Relaxed structures: amorphous Al51Y31Hf18 oxynitride with 24% N

A learned potential made each cell by melting and quenching, and DFT then relaxed it at 0 K.

A cell of the glass, with its volume free (Al21Hf7N14O44Y13), relaxed in r2SCAN+rVV10:
99
Lattice="10.6358 0 0 0 10.6358 0 0 0 10.6358" pbc="T T T"
O 3.862 6.638 0.029
Y 1.708 6.91 0.021
N 0.654 0.029 0.337
Hf 7.856 2.37 0.275
Y 6.908 9.671 0.286
N 9.553 3.521 0.476
N 8.698 0.607 0.693
Hf 0.52 2.212 0.682
Y 4.363 2.56 0.808
N 2.198 3.478 0.895
Al 6.451 5.422 0.937
Al 9.159 7.755 0.919
O 2.738 8.852 1.044
O 0.043 7.155 1.331
O 6.514 3.709 1.365
N 8.145 6.097 1.409
Al 4.2 7.518 1.624
O 5.386 8.979 1.659
Al 9.26 4.53 1.979
O 6.081 1.196 2.065
O 5.248 6.013 2.131
O 2.183 6.284 2.248
N 8.558 8.796 2.332
Hf 10.077 10.433 2.29
O 0.401 1.624 2.575
Hf 2.355 4.363 2.765
Al 2.609 9.239 2.832
Al 5.276 10.386 2.768
O 0.122 4.777 2.928
Al 7.947 7.139 2.921
O 4.251 3.18 2.953
O 3.541 0.129 3.058
Hf 6.407 2.938 3.243
O 8.41 3.41 3.192
Hf 0.436 6.899 3.332
N 0.857 9.089 3.455
N 3.744 7.956 3.596
O 9.25 0.501 3.984
Al 5.104 5.91 3.977
O 6.599 7.185 3.996
O 9.115 6.776 4.225
O 1.79 3.218 4.35
O 3.487 5.305 4.383
N 6.082 9.919 4.361
Y 10.237 2.493 4.473
Al 5.271 8.347 4.545
Y 3.283 1.546 4.741
O 6.167 4.563 4.652
Y 8.329 9.371 4.685
O 5.913 2.004 4.932
O 1.269 6.352 5.071
Al 0.894 9.571 5.275
Al 3.076 7.034 5.361
O 1.327 0.669 5.477
O 4.951 6.983 5.649
Al 6.01 0.436 5.761
Hf 2.427 4.429 6.046
Y 7.517 6.206 5.951
Al 5.679 3.46 6.106
O 2.261 8.641 6.094
O 3.947 3.161 6.28
N 10.111 9.019 6.301
O 4.397 0.357 6.446
O 7.614 0.134 6.478
O 9.3 2.463 6.548
O 0.99 3.382 6.9
N 2.793 6.082 7.094
Y 0.612 7.041 7.203
N 7.419 8.116 7.225
O 6.207 4.792 7.307
O 6.34 2.295 7.365
Y 0.683 1.113 7.55
Al 8.126 1.572 7.537
O 9.268 5.816 7.489
Al 8.76 9.51 7.464
Al 2.779 8.983 7.774
O 4.359 8.359 7.99
Al 6.002 8.792 8.249
N 9.345 0.374 8.402
Y 10.076 3.939 8.376
Y 4.516 1.187 8.51
O 2.464 10.567 8.527
Y 4.471 6.13 8.62
Al 6.444 3.626 8.731
O 1.606 8.162 8.84
O 8.148 2.942 8.899
O 6.153 10.389 8.938
Y 7.983 6.776 9.098
O 3.851 3.711 9.197
O 1.044 2.49 9.293
O 1.097 5.237 9.304
Al 2.174 3.859 9.689
O 6.239 7.816 9.737
O 6.466 5.124 9.811
O 5.979 2.331 9.925
N 8.995 8.567 9.949
Al 9.725 10.314 10.032
Al 2.36 10.224 10.459
O 3.692 0.726 10.614

A cell of the glass, with its volume free (Al21Hf8N14O46Y13), relaxed in r2SCAN+rVV10:
102
Lattice="10.9025 0 0 0 10.9025 0 0 0 10.9025" pbc="T T T"
Al 7.683 4.102 0.284
O 0.843 2.404 0.365
O 4.399 8.079 0.534
Hf 3.922 10.009 0.598
O 4.149 1.356 0.78
N 1.677 4.901 0.95
Hf 2.422 6.774 0.896
O 7.691 0.574 0.968
Hf 0.401 9.532 0.977
N 9.381 3.807 1.079
Y 6.776 7.381 1.185
Y 9.725 1.649 1.62
N 2.164 10.118 1.607
O 0.616 7.678 1.799
O 7.06 3.879 1.984
O 5.077 10.39 2.22
O 4.301 3.554 2.315
O 8.552 6.261 2.302
O 7.829 8.924 2.489
Al 8.652 4.567 2.57
O 3.132 6.593 2.646
O 5.65 6.279 2.738
Hf 4.12 1.464 2.846
O 10.453 9.965 2.844
Al 5.704 4.506 2.933
Hf 7.01 10.675 2.924
Y 2.383 4.525 3.19
Y 9.621 7.77 3.253
N 8.612 1.074 3.585
O 5.914 1.582 3.58
O 2.366 2.342 3.564
Y 1.709 9.576 3.843
Al 4.492 6.931 3.954
O 9.133 3.869 4.081
Al 9.863 0.006 4.326
O 3.361 0.211 4.513
N 6.353 4.203 4.629
O 3.226 8.21 4.578
Hf 7.433 2.479 4.72
O 1.048 4.968 4.847
O 3.866 5.437 4.757
O 6.546 10.164 4.815
N 0.572 0.529 4.992
Al 2.14 1.436 5.064
O 8.756 7.305 5.197
O 0.384 8.163 5.171
O 5.57 7.556 5.297
Y 4.596 9.537 5.712
Y 10.71 3.423 5.792
Y 7.955 5.399 5.808
Y 2.118 6.636 5.834
Al 4.991 4.624 5.926
N 9.284 10.109 5.985
O 4.454 2.887 6.223
Al 9.772 8.319 6.173
O 8.444 3.1 6.334
Al 7.465 10.363 6.293
O 1.873 2.451 6.488
O 6.737 1.158 6.671
Al 0 10.899 6.686
O 9.951 5.064 6.922
N 6.156 5.565 7.132
Al 5.723 7.376 7.116
O 3.395 4.979 7.221
O 4.098 0.18 7.343
Al 5.096 1.63 7.254
O 6.645 9.15 7.311
Al 3.067 3.241 7.527
O 4.026 7.975 7.481
O 10.361 1.357 7.636
N 1.173 10.071 7.786
O 9.654 7.738 7.877
N 1.335 6.774 8.012
Al 10.533 6.158 8.063
Y 8.382 2.23 8.273
Al 2.798 10.627 8.439
O 4.453 2.609 8.713
Al 2.51 5.543 8.663
Al 1.292 8.501 8.699
O 1.938 3.847 8.967
O 5.914 7.574 9.084
Al 6.705 9.25 9.135
O 7.639 0.21 9.155
Y 5.706 5.07 9.218
O 10.126 3.025 9.407
Al 4.178 7.802 9.425
Hf 0.399 1.328 9.49
O 2.398 1.02 9.564
O 2.859 9.112 9.566
Al 9.485 7.754 9.711
N 7.011 3.165 9.8
O 10.007 5.989 9.771
O 5.332 10.178 9.929
N 3.578 6.103 9.984
O 0.223 8.412 10.122
N 8.106 8.723 10.348
Y 6.049 1.346 10.486
Al 8.524 10.486 10.583
N 10.237 0.159 10.818
Y 2.913 3.044 10.844
Hf 10.871 4.32 10.773
O 7.071 5.693 10.8

A cell of the glass, with its volume free (Al21Hf7N14O44Y13), relaxed in r2SCAN+rVV10:
99
Lattice="10.7384 0 0 0 10.7384 0 0 0 10.7384" pbc="T T T"
Al 4.403 8.579 0.021
O 8.831 9.922 0
N 10.598 7.158 0.109
Al 1.246 8.39 0.227
O 2.867 7.562 0.382
O 3.404 1.838 0.503
O 8.013 6.248 0.467
N 6.224 0.723 0.562
Al 7.615 1.865 0.79
O 0.852 1.962 0.904
O 4.465 5.076 0.857
O 5.78 7.753 1.007
O 9.724 4.36 1.282
O 4.093 9.871 1.26
O 7.107 3.502 1.434
N 0.865 9.748 1.457
Y 4.793 3.133 1.73
O 8.866 1.158 1.839
O 8.696 8.145 1.765
Al 5.518 10.56 2.08
Y 2.45 0.562 2.187
Y 3.04 5.976 2.287
Y 9.7 6.272 2.322
Hf 8.759 9.924 2.453
Y 10.314 2.754 2.567
O 2.893 3.703 2.732
Al 6.262 7.56 2.716
O 4.629 1.065 3.027
Al 7.255 4.263 3.091
O 1.077 7.221 3.077
Al 0.815 8.996 3.101
N 6.703 9.521 3.189
N 7.393 6.119 3.34
O 4.689 7.11 3.554
O 5.679 3.757 3.71
O 1.239 1.704 3.771
O 8.453 3.194 3.848
N 0.21 4.551 3.889
N 10.007 9.473 4.011
O 2.181 9.75 4.002
O 2.669 5.656 4.537
Hf 1.885 3.512 4.578
Al 0.938 6.285 4.647
Y 5.094 1.939 5.008
Al 7.913 6.595 5.051
N 9.766 6.577 5.1
O 7.118 1.176 5.176
Y 4.872 5.231 5.239
Y 3.442 8.274 5.155
Hf 6.896 9.924 5.314
Al 8.487 2.277 5.364
Al 10.007 4.781 5.514
Al 9.798 8.39 5.546
Y 1.068 0.228 5.577
O 3.624 3.431 5.573
O 7.946 8.297 5.721
O 9.684 1.089 5.891
O 1.505 7.397 5.985
N 5.234 9.333 6.17
N 6.797 5.929 6.328
O 1.53 2.247 6.384
O 0.885 4.854 6.384
N 8.902 3.686 6.507
O 3.99 0.99 6.676
O 5.765 3.352 6.682
O 3.985 6.754 6.713
N 10.492 9.333 6.93
Al 2.236 5.999 6.991
O 2.577 9.512 7.066
Al 9.406 10.736 7.31
Hf 7.184 4.351 7.451
Y 6.012 7.629 7.542
Al 4.171 10.186 7.491
Hf 3.37 2.699 7.627
O 7.671 10.451 7.574
Y 10.717 2.93 7.818
Al 1.203 8.604 7.828
O 3.113 4.676 7.878
O 10.081 1.002 8.535
O 1.531 6.753 8.525
O 1.83 2.429 9.027
O 4.665 2.293 9.078
O 10.015 4.704 9.172
O 6.792 5.177 9.292
N 4.886 10.011 9.262
N 7.466 8.127 9.405
O 4.961 7.253 9.49
O 1.192 9.36 9.471
Hf 7.139 10.1 9.497
Y 3.563 5.681 9.731
Al 0.506 5.829 9.801
O 8.26 2.472 10.018
Al 4.672 0.941 10.2
Y 10.736 0.288 10.441
Al 6.529 6.779 10.354
Hf 8.479 4.409 10.483
O 1.73 4.711 10.648
Al 1.987 2.904 10.701
Al 8.892 7.946 10.703

A cell of the glass, with its volume free (Al22Hf8N15O46Y13), relaxed in r2SCAN+rVV10:
104
Lattice="10.9186 0 0 0 10.9186 0 0 0 10.9186" pbc="T T T"
N 5.482 2.857 0.466
Al 4.123 7.091 0.563
O 8.238 2.343 0.683
O 2.241 3.334 0.703
Y 7.569 6.842 0.796
O 2.962 8.354 0.89
Al 5.353 4.579 1.034
Al 2.62 1.694 1.224
N 0.108 8.891 1.174
Al 8.171 0.64 1.274
O 5.569 7.793 1.348
O 1.318 6.072 1.511
O 6.471 0.355 1.644
O 4.068 5.628 1.608
O 1.346 0.576 1.76
O 9.489 5.95 1.815
Hf 9.058 3.934 1.862
Al 1.465 4.35 1.894
Y 4.746 9.784 1.858
Al 5.471 1.782 1.985
O 6.767 4.826 2.108
N 0.01 3.218 2.24
N 8.358 8.279 2.444
N 3.81 1.086 2.488
Hf 1.563 7.967 2.453
Al 0.033 1.403 2.606
Al 9.828 9.417 2.595
N 9.394 0.389 2.714
O 2.733 9.488 3.144
O 2.572 4.187 3.249
Al 9.558 6.875 3.349
Al 3.646 5.567 3.419
Al 2.362 0.254 3.479
O 5.914 2.444 3.568
N 8.348 3.469 3.784
Al 6.556 4.086 3.793
N 10.77 8.364 3.939
N 2.62 6.952 4.049
Hf 7.023 8.269 4.028
O 5.501 9.661 3.953
O 0.971 1.232 4.178
O 5.105 5.046 4.275
N 10.653 5.501 4.272
O 8.129 6.449 4.461
Y 1.17 3.56 4.74
Y 8.607 1.4 4.762
Y 4.705 1.328 5.038
Hf 9.055 4.755 5.203
Y 3.792 8.668 5.214
N 8.17 9.406 5.239
O 3.041 10.862 5.22
O 5.601 7.379 5.286
Hf 0.971 6.709 5.403
Al 9.942 9.011 5.543
O 10.185 2.891 5.672
O 2.887 2.586 5.813
O 6.872 4.279 5.877
O 6.717 0.781 5.962
Al 5.613 5.752 5.984
O 1.428 5.067 6.435
Al 6.952 9.999 6.433
O 10.727 10.336 6.503
Y 1.506 0.829 6.673
N 10.35 7.646 6.754
O 2.288 7.777 6.763
O 4.207 5.173 6.906
Al 3.764 3.489 7.046
O 5.061 2.268 7.172
O 5.36 9.561 7.164
O 8.505 1.855 7.254
Al 9.91 2.984 7.42
O 9.119 4.595 7.388
Al 6.739 1.819 7.544
Al 7.357 4.552 7.605
N 6.648 6.185 7.668
Hf 0.86 8.767 7.832
O 7.877 9.676 7.973
Y 8.447 7.524 8.053
O 2.169 10.313 8.165
Y 2.44 5.847 8.325
N 0.109 1.973 8.411
N 3.068 3.384 8.695
Y 9.31 0.383 8.756
O 6.936 3.287 8.757
O 6.487 0.736 8.938
Hf 5.906 9.712 9.072
Al 5.721 6.432 9.2
O 1.268 7.586 9.393
O 10.771 9.829 9.404
Y 4.538 1.809 9.589
O 0.818 4.834 9.563
Hf 1.445 2.958 9.676
O 4.066 6.733 9.725
O 6.585 7.929 9.705
O 9.164 7.661 10.17
O 4.475 10.256 10.336
O 2.554 1.183 10.431
Al 7.241 3.543 10.531
O 6.125 5.3 10.515
Y 2.007 9.899 10.458
O 8.618 4.703 10.784
Y 10.809 6.301 10.796
Al 9.834 9.193 10.776
O 8.684 10.542 10.824

A cell of the glass, with its volume free (Al21Hf7N14O44Y13), relaxed in r2SCAN+rVV10:
99
Lattice="10.7509 0 0 0 10.7509 0 0 0 10.7509" pbc="T T T"
N 7.94 3.019 0.046
Al 5.082 0.596 0.101
Al 2.39 10.332 0.274
O 8.65 8.614 0.494
Al 4.277 7.817 0.656
Y 6.999 6.335 0.777
Al 10.437 0.998 0.873
Y 9.682 4.473 0.932
Al 1.973 5.522 1.126
O 5.771 4.463 1.186
O 8.699 0.429 1.328
O 3.686 0.732 1.311
O 0.117 2.658 1.276
O 6.081 1.307 1.434
O 2.93 4.107 1.425
N 1.08 0.075 1.506
Al 7.69 1.933 1.462
O 2.956 6.921 1.588
N 5.731 7.756 1.738
Y 2.163 2.17 2.089
N 8.646 6.038 2.321
O 0.653 5.508 2.371
O 8.299 2.923 2.742
O 10.492 8.386 2.699
Y 8.318 9.178 2.692
Al 4.864 0.852 2.763
Hf 4.557 4.408 2.84
Al 1.07 9.611 2.872
O 2.733 9.051 2.979
Al 10.209 6.676 3.091
O 5.988 10.209 3.071
N 4.276 2.536 3.335
Al 5.591 8.496 3.332
Al 2.943 7.26 3.439
O 3.108 5.443 3.871
N 8.768 0.072 4.1
Al 8.747 1.886 4.09
Y 8.249 4.823 4.201
O 1.771 2.37 4.341
O 5.988 4.733 4.41
O 4.396 7.794 4.409
O 6.978 8.386 4.513
O 0.892 10.328 4.507
O 4.292 0.393 4.575
Y 1.075 4.609 4.59
O 9.88 3.143 4.749
O 1.719 7.575 4.715
N 10.138 6.084 4.852
Al 3.479 1.959 4.953
Y 6.558 0.027 5.202
N 7.4 2.158 5.299
Al 10.059 10.397 5.286
Y 2.912 9.513 5.36
Al 1.019 1.769 5.866
O 3.882 3.352 6.047
Hf 6.125 3.461 6.039
O 9.723 8.826 6.088
Hf 0.417 7.315 6.168
Y 5.796 7.382 6.151
O 2.539 1.045 6.441
N 10.322 0.927 6.584
N 7.806 4.458 6.627
O 1.782 5.696 6.6
O 0.811 3.353 6.739
Hf 9.255 2.816 6.753
Al 3.309 4.833 6.808
O 4.567 8.988 6.886
O 5.45 1.542 7.144
O 4.811 5.673 7.102
O 1.626 8.821 7.2
O 7.329 10.095 7.201
Al 8.49 8.791 7.33
O 7.648 7.275 7.529
O 10.417 6.444 8.037
Al 6.656 0.737 8.104
O 7.989 1.846 8.161
Y 3.544 2.101 8.246
Hf 8.324 5.486 8.306
Hf 0.906 4.765 8.383
Y 0.601 10.542 8.36
N 9.793 3.817 8.642
N 3.034 4.327 8.593
Y 3.388 8.658 8.695
O 9.459 9.126 8.779
Al 4.588 5.462 8.94
O 6.281 4.81 9.263
O 2.471 0.555 9.425
Al 9.012 2.384 9.497
O 6.472 10.729 9.732
N 4.348 7 9.78
N 9.955 0.841 9.862
O 5.057 2.174 9.91
O 1.446 8.968 10.077
O 8.782 6.026 10.215
Y 10.443 7.584 10.18
Hf 8.412 10.225 10.185
O 0.882 5.56 10.434
Al 6.179 3.47 10.49
O 4.068 9.558 10.704

A cell of the glass, with its volume free (Al21Hf8N14O46Y13), relaxed in r2SCAN+rVV10:
102
Lattice="10.9234 0 0 0 10.9234 0 0 0 10.9234" pbc="T T T"
Y 0.778 3.992 0.09
O 5.074 5.641 0.38
Al 8.098 8.426 0.371
O 1.379 9.685 0.496
Al 7.096 2.612 0.561
O 9.992 5.388 0.59
O 2.74 3.058 0.937
Al 6.754 5.526 0.877
Y 2.182 0.928 0.958
Al 2.76 8.656 1.057
Al 9.513 1.063 1.339
O 0.13 1.897 1.372
Y 5.503 0.013 1.495
O 5.632 3.037 1.45
N 9.528 8.277 1.575
O 7.116 9.382 1.555
O 8.151 2.043 1.795
O 1.632 5.114 1.819
Al 9.29 6.42 1.841
O 4.151 9.236 1.969
N 7.649 5.656 2.449
Hf 0.295 9.299 2.405
O 3.912 1.224 2.615
Al 2.535 3.802 2.569
N 1.953 7.967 2.569
Al 8.429 9.342 2.761
N 9.534 10.861 2.823
O 1.491 10.909 2.893
Al 1.227 6.349 2.958
O 10.405 6.179 3.267
O 6.434 0.76 3.473
Hf 5.27 2.69 3.488
Al 8.335 4.314 3.485
O 4.016 4.353 3.47
Al 3.528 8.537 3.514
Hf 0.104 1.451 3.68
N 1.686 2.716 3.726
Al 8.071 1.658 3.808
N 9.628 2.931 3.799
O 8.098 8.23 4.1
N 7.03 3.266 4.291
Hf 2.851 0.935 4.403
O 10.843 8.727 4.358
O 1.723 5.63 4.475
N 4.206 7.166 4.539
Y 6.428 6.812 4.572
O 3.716 9.948 4.648
Al 3.444 5.522 4.749
O 8.552 5.413 4.974
Hf 9.65 7.242 5.012
Y 0.131 4.126 5.089
N 4.373 1.992 5.421
O 8.182 0.804 5.459
Y 5.933 0.081 5.613
N 1.081 0.825 5.586
Al 7.6 4.067 5.92
O 6.064 8.833 6
N 6.243 5.271 6.332
Y 10.922 9.905 6.297
O 3.369 4.748 6.354
O 10.714 5.909 6.484
Y 3.833 8.512 6.49
O 9.106 3.359 6.583
N 9.288 8.198 6.83
Hf 4.92 3.574 6.9
O 1.684 8.82 6.852
Al 8.11 1.546 7.071
O 6.764 2.72 7.064
O 0.899 3.34 7.232
Y 2.078 1.372 7.604
O 4.038 10.562 7.604
Y 1.696 5.453 7.745
Al 9.844 6.755 7.801
Y 7.347 8.771 7.765
N 7.036 0.145 7.937
Al 10.195 3.19 7.91
Al 6.563 5.772 8.048
O 3.096 7.091 8.048
O 9.572 1.517 8.204
O 4.11 2.357 8.481
O 8.344 5.938 8.479
O 0.585 10.561 8.461
O 5.826 7.305 8.603
O 5.293 4.728 8.765
O 0.244 6.919 8.936
Hf 5.087 0.665 8.978
Y 1.559 8.623 9.059
O 10.109 4.139 9.34
Al 10.685 0.815 9.435
Hf 4.215 6.487 9.623
Al 7.838 0.175 9.673
O 1.121 1.877 9.731
O 2.693 4.947 9.715
O 7.971 9.338 9.832
Al 8.868 5.222 10.133
N 6.554 1.188 10.488
O 3.224 7.966 10.49
O 3.976 0.297 10.616
O 9.399 0.501 10.584
Y 4.364 3.574 10.551
O 7.493 4.177 10.744
O 7.783 6.725 10.913
